Relaxed surfaces of Mg2ZnO3 (Immm)

Miller indices refer to the conventional cell with roughly a = 3.0 Å, b = 4.2 Å, c = 9.0 Å. A slab's termination, or an adsorbate's site, needn't be the most stable one. Unless it was free, the lattice is the bulk crystal's, which may come from another functional.

A (103) slab (10 Mg, 15 O and 5 Zn atoms), relaxed in r2SCAN:
30
Lattice="4.2227 0 0 -2.1114 6.3419 0 0 0 22.8254" pbc="T T F"
O 0 6.33 7.133
Mg 0 0.009 7.209
O 0 2.102 7.184
Zn 2.111 2.111 7.219
Mg 0 4.205 7.202
O 2.111 4.234 7.173
Mg 0 2.098 9.299
O 2.111 2.132 9.334
O 0 4.195 9.273
Mg 2.111 4.225 9.296
Zn 0 6.333 9.283
O 2.111 6.329 9.299
O 2.111 0.012 11.433
O 0 2.078 11.392
Mg 2.111 2.109 11.421
Zn 0 4.216 11.413
O 2.111 4.216 11.413
Mg 2.111 6.322 11.404
Zn 0 2.098 13.542
O 2.111 2.103 13.526
Mg 2.111 4.207 13.529
Mg 0 6.334 13.527
O 2.111 6.3 13.491
O 0 4.236 13.552
Mg 2.111 2.081 15.616
Mg 0 4.227 15.623
O 0 6.33 15.641
Zn 2.111 6.321 15.606
O 0 2.101 15.692
O 2.111 4.197 15.652

A (010) slab (10 Mg, 15 O and 5 Zn atoms), relaxed in r2SCAN:
30
Lattice="2.9917 0 0 0 8.9624 0 0 0 22.7655" pbc="T T F"
O 1.496 1.504 7.15
O 1.496 4.481 7.117
O 1.496 7.458 7.15
Zn 0 0 7.165
Mg 0 2.988 7.197
Mg 0 5.974 7.197
Zn 1.496 4.481 9.248
O 0 0 9.289
Mg 1.496 1.476 9.278
O 0 2.951 9.27
O 0 6.012 9.27
Mg 1.496 7.486 9.278
Zn 0 0 11.383
O 1.496 1.535 11.383
Mg 0 3.001 11.383
O 1.496 4.481 11.383
Mg 0 5.961 11.383
O 1.496 7.427 11.383
O 0 0 13.477
Mg 1.496 1.476 13.488
O 0 2.951 13.495
Zn 1.496 4.481 13.517
O 0 6.012 13.495
Mg 1.496 7.486 13.488
Zn 0 0 15.601
O 1.496 1.504 15.616
Mg 0 2.988 15.569
O 1.496 4.481 15.648
Mg 0 5.974 15.569
O 1.496 7.458 15.616
